Relaxed structures: amorphous Nb0.8Er0.2O2.3 on GaN

The learned potential PET-MAD made the insulator by melting and quenching. DFT then relaxed each cell, the stacks only partly.

A periodic stack with two interfaces, and hydrogen caps where the channel is cut (Er6Ga120H18N120Nb24O78), relaxed in r2SCAN:
366
Lattice="9.5674 5.5237 0 -9.5674 5.5237 0 0 0 46.6977" pbc="T T T"
Ga 1.622 2.754 0.029
Ga -3.217 5.566 0.003
Ga 3.242 5.552 -0.002
Ga 6.418 5.555 0.007
Ga 1.639 8.28 0.047
Ga -1.536 2.737 0.134
Ga -9.511 5.515 0.087
Ga -1.547 8.295 0.055
N -7.913 4.591 0.636
N -4.778 4.62 0.613
N -1.606 4.618 0.605
N 1.606 4.64 0.561
N 0.03 7.337 0.624
N -6.319 7.358 0.562
N 3.264 7.388 0.617
N -1.568 10.136 0.637
N -3.146 1.836 0.704
N 0.058 1.827 0.739
N 4.821 4.63 0.658
N -3.164 7.409 0.667
Ga -6.365 7.353 2.541
Ga 0.01 1.838 2.64
Ga -7.953 4.606 2.578
Ga -4.791 4.608 2.558
Ga -1.599 4.613 2.578
Ga 1.592 4.611 2.556
Ga 4.79 4.603 2.594
Ga 7.972 4.607 2.596
Ga -3.191 7.373 2.598
Ga 0.004 7.356 2.583
Ga 3.206 7.369 2.579
Ga 6.377 7.362 2.618
N 0 0 3.237
N -4.784 2.762 3.237
N -1.595 2.762 3.237
N 1.595 2.762 3.237
N 4.784 2.762 3.237
N -6.378 5.524 3.237
N -3.189 5.524 3.237
N 0 5.524 3.237
N 3.189 5.524 3.237
N 6.378 5.524 3.237
N -1.595 8.286 3.237
N 1.595 8.286 3.237
Ga 0 0 5.194
Ga -4.784 2.762 5.194
Ga -1.595 2.762 5.194
Ga 1.595 2.762 5.194
Ga 4.784 2.762 5.194
Ga -6.378 5.524 5.194
Ga -3.189 5.524 5.194
Ga 0 5.524 5.194
Ga 3.189 5.524 5.194
Ga 6.378 5.524 5.194
Ga -1.595 8.286 5.194
Ga 1.595 8.286 5.194
N -3.189 1.841 5.835
N 0 1.841 5.835
N 3.189 1.841 5.835
N -7.973 4.603 5.835
N -4.784 4.603 5.835
N -1.595 4.603 5.835
N 1.595 4.603 5.835
N 4.784 4.603 5.835
N 7.973 4.603 5.835
N -3.189 7.365 5.835
N 0 7.365 5.835
N 3.189 7.365 5.835
Ga -3.189 1.841 7.791
Ga 0 1.841 7.791
Ga 3.189 1.841 7.791
Ga -7.973 4.603 7.791
Ga -4.784 4.603 7.791
Ga -1.595 4.603 7.791
Ga 1.595 4.603 7.791
Ga 4.784 4.603 7.791
Ga 7.973 4.603 7.791
Ga -3.189 7.365 7.791
Ga 0 7.365 7.791
Ga 3.189 7.365 7.791
N 0 0 8.432
N -4.784 2.762 8.432
N -1.595 2.762 8.432
N 1.595 2.762 8.432
N 4.784 2.762 8.432
N -6.378 5.524 8.432
N -3.189 5.524 8.432
N 0 5.524 8.432
N 3.189 5.524 8.432
N 6.378 5.524 8.432
N -1.595 8.286 8.432
N 1.595 8.286 8.432
Ga 0 0 10.389
Ga -4.784 2.762 10.389
Ga -1.595 2.762 10.389
Ga 1.595 2.762 10.389
Ga 4.784 2.762 10.389
Ga -6.378 5.524 10.389
Ga -3.189 5.524 10.389
Ga 0 5.524 10.389
Ga 3.189 5.524 10.389
Ga 6.378 5.524 10.389
Ga -1.595 8.286 10.389
Ga 1.595 8.286 10.389
N -3.189 1.841 11.029
N 0 1.841 11.029
N 3.189 1.841 11.029
N -7.973 4.603 11.029
N -4.784 4.603 11.029
N -1.595 4.603 11.029
N 1.595 4.603 11.029
N 4.784 4.603 11.029
N 7.973 4.603 11.029
N -3.189 7.365 11.029
N 0 7.365 11.029
N 3.189 7.365 11.029
H -3.189 1.841 12.049
H 0 1.841 12.049
H 3.189 1.841 12.049
H -7.973 4.603 12.049
H -1.595 4.603 12.049
H 4.784 4.603 12.049
H -3.189 7.365 12.049
H 0 7.365 12.049
H 3.189 7.365 12.049
H -3.189 1.841 16.009
H 0 1.841 16.009
H 3.189 1.841 16.009
H -7.973 4.603 16.009
H -1.595 4.603 16.009
H 4.784 4.603 16.009
H -3.189 7.365 16.009
H 0 7.365 16.009
H 3.189 7.365 16.009
N -3.189 1.841 17.029
N 0 1.841 17.029
N 3.189 1.841 17.029
N -7.973 4.603 17.029
N -4.784 4.603 17.029
N -1.595 4.603 17.029
N 1.595 4.603 17.029
N 4.784 4.603 17.029
N 7.973 4.603 17.029
N -3.189 7.365 17.029
N 0 7.365 17.029
N 3.189 7.365 17.029
Ga 0 0 17.669
Ga -4.784 2.762 17.669
Ga -1.595 2.762 17.669
Ga 1.595 2.762 17.669
Ga 4.784 2.762 17.669
Ga -6.378 5.524 17.669
Ga -3.189 5.524 17.669
Ga 0 5.524 17.669
Ga 3.189 5.524 17.669
Ga 6.378 5.524 17.669
Ga -1.595 8.286 17.669
Ga 1.595 8.286 17.669
N 0 0 19.626
N -4.784 2.762 19.626
N -1.595 2.762 19.626
N 1.595 2.762 19.626
N 4.784 2.762 19.626
N -6.378 5.524 19.626
N -3.189 5.524 19.626
N 0 5.524 19.626
N 3.189 5.524 19.626
N 6.378 5.524 19.626
N -1.595 8.286 19.626
N 1.595 8.286 19.626
Ga -3.189 1.841 20.266
Ga 0 1.841 20.266
Ga 3.189 1.841 20.266
Ga -7.973 4.603 20.266
Ga -4.784 4.603 20.266
Ga -1.595 4.603 20.266
Ga 1.595 4.603 20.266
Ga 4.784 4.603 20.266
Ga 7.973 4.603 20.266
Ga -3.189 7.365 20.266
Ga 0 7.365 20.266
Ga 3.189 7.365 20.266
N -3.189 1.841 22.223
N 0 1.841 22.223
N 3.189 1.841 22.223
N -7.973 4.603 22.223
N -4.784 4.603 22.223
N -1.595 4.603 22.223
N 1.595 4.603 22.223
N 4.784 4.603 22.223
N 7.973 4.603 22.223
N -3.189 7.365 22.223
N 0 7.365 22.223
N 3.189 7.365 22.223
Ga 0 0 22.863
Ga -4.784 2.762 22.863
Ga -1.595 2.762 22.863
Ga 1.595 2.762 22.863
Ga 4.784 2.762 22.863
Ga -6.378 5.524 22.863
Ga -3.189 5.524 22.863
Ga 0 5.524 22.863
Ga 3.189 5.524 22.863
Ga 6.378 5.524 22.863
Ga -1.595 8.286 22.863
Ga 1.595 8.286 22.863
N 0 0 24.82
N -4.784 2.762 24.82
N -1.595 2.762 24.82
N 1.595 2.762 24.82
N 4.784 2.762 24.82
N -6.378 5.524 24.82
N -3.189 5.524 24.82
N 0 5.524 24.82
N 3.189 5.524 24.82
N 6.378 5.524 24.82
N -1.595 8.286 24.82
N 1.595 8.286 24.82
Ga 0.009 1.83 25.436
Ga -1.599 4.63 25.442
Ga 6.355 7.364 25.441
Ga -4.788 4.59 25.481
Ga 1.581 4.613 25.483
Ga 4.764 4.595 25.465
Ga -6.371 7.367 25.45
Ga -3.195 7.37 25.473
Ga -0.002 7.372 25.53
Ga 3.187 7.37 25.479
Ga -1.59 10.111 25.468
Ga 1.596 10.122 25.458
N -0.034 1.822 27.442
N 3.168 1.856 27.384
N -4.836 4.539 27.42
N -7.995 4.615 27.385
N -1.647 4.622 27.381
N 1.524 4.609 27.437
N 4.717 4.605 27.417
N -3.239 7.378 27.398
N 3.171 7.363 27.419
N 6.348 7.361 27.438
N -1.606 10.097 27.42
N -0.018 7.391 27.529
Ga -1.626 2.795 27.758
Ga 1.572 2.772 28.001
Ga -6.384 5.528 27.999
Ga 3.114 5.531 28.05
Ga 6.349 5.497 27.959
Ga 4.748 2.757 28.073
Ga -3.267 5.522 28.096
Ga -1.671 8.256 28.141
Ga 1.617 8.312 28.1
Ga -0.023 11.007 28.05
Ga -0.064 5.519 28.216
Ga 4.74 8.261 28.171
O 6.354 5.195 29.75
O -3.539 5.588 29.823
O -6.569 5.774 29.814
O 1.629 2.646 29.852
O -0.467 5.425 29.931
O 2.872 5.723 29.888
O 2.041 8.679 29.894
O 0.129 10.848 29.913
O 4.529 2.861 29.969
O 4.795 7.804 29.986
O -2.156 8.22 29.972
Nb 2.951 2.046 30.924
Nb -8.003 4.712 30.878
Nb 6.256 3.851 30.991
Nb 3.867 6.648 31.119
Er -2.031 5.963 31.17
O 4.85 5.235 31.823
O -7.297 6.133 32.033
O -1.949 9.885 32.187
O -3.882 7.779 32.303
O 2.566 3.151 32.419
O -2.857 4.35 32.4
O 1.019 9.307 32.463
O -0.771 7.164 32.672
O 3.107 7.109 32.833
Nb -0.801 8.815 33.308
O 5.685 7.417 33.416
Nb -3.614 3.731 33.896
O -5.432 4.06 34.182
Nb 4.562 5.929 34.172
Nb -3.92 7.7 34.192
Nb 2.32 3.253 34.328
O 5.298 4.292 34.258
Er 2.308 8.596 34.361
O -3.537 5.983 34.484
O 2.684 5.028 34.554
O -2.189 8.488 34.653
O 3.78 2.204 34.872
O 0.224 9.224 34.898
O 0.719 2.707 35.042
O 8.26 5.973 35.114
O -2.194 3.38 35.208
O 4.755 6.517 35.831
Nb -1.184 2.065 36.056
Nb -1.274 9.851 36.339
O 2.251 7.831 36.368
O 6.58 4.311 36.907
O -0.922 8.052 37.123
O -2.531 1.537 37.308
O 3.089 5.314 37.56
O 9.081 5.396 37.584
O -0.28 2.559 37.712
Er 5.235 5.651 37.946
Nb 2.332 6.904 37.946
O 0.677 5.972 38.46
O -1.898 5.727 38.659
Nb -0.876 7.21 38.736
O 3.816 7.362 39.026
Nb -1.424 1.208 39.073
Er 0.185 4.007 39.261
O 0.95 8.236 39.333
O -3.257 3.609 39.576
O 5.154 3.919 39.643
O 6.403 6.408 39.708
O -3.924 6.578 39.99
O 9.057 5.35 40.097
O -1.805 8.255 40.065
O -0.878 2.44 40.24
O 2.031 3.342 40.196
Nb 0.803 9.685 40.542
O -7.167 4.917 40.6
Nb -2.928 5.059 40.578
Nb -3.653 8.297 40.745
Er 4.941 7.889 40.779
O -0.962 5.079 40.902
O -4.36 4.425 41.684
Nb 2.486 2.972 41.887
O -5.464 7.44 41.889
O 3.156 8.246 42.275
O -2.384 6.585 42.429
O 0.505 9.169 42.371
O 1.68 1.204 42.529
O 6.104 3.598 42.549
O 3.457 4.475 42.471
O 0.813 6.288 42.46
Er -6.089 5.34 42.617
O 5.472 6.609 42.634
O 0.632 3.544 42.69
O -1.278 1.226 42.864
O -2.183 3.781 42.892
Nb -0.585 4.917 42.929
Nb 1.594 7.813 43.125
Nb 4.929 4.991 43.695
Nb -2.77 2.151 43.755
Nb 0.314 1.421 43.898
Nb -2.967 7.56 43.93
O -6.34 5.314 44.68
O -0.398 5.341 44.739
O 5.1 3.18 44.811
O 6.392 5.71 44.834
O 1.417 2.558 44.942
O -4.072 2.826 44.929
O -9.381 5.462 44.944
O 3.625 5.554 44.868
O -3.464 6.087 44.925
O 1.646 7.944 44.937
O -1.551 8.204 44.876
O -1.309 2.36 45.043
Ga -6.35 5.501 46.467
Ga -0.025 5.515 46.583
Ga -4.689 2.791 46.677
Ga 4.823 2.812 46.672
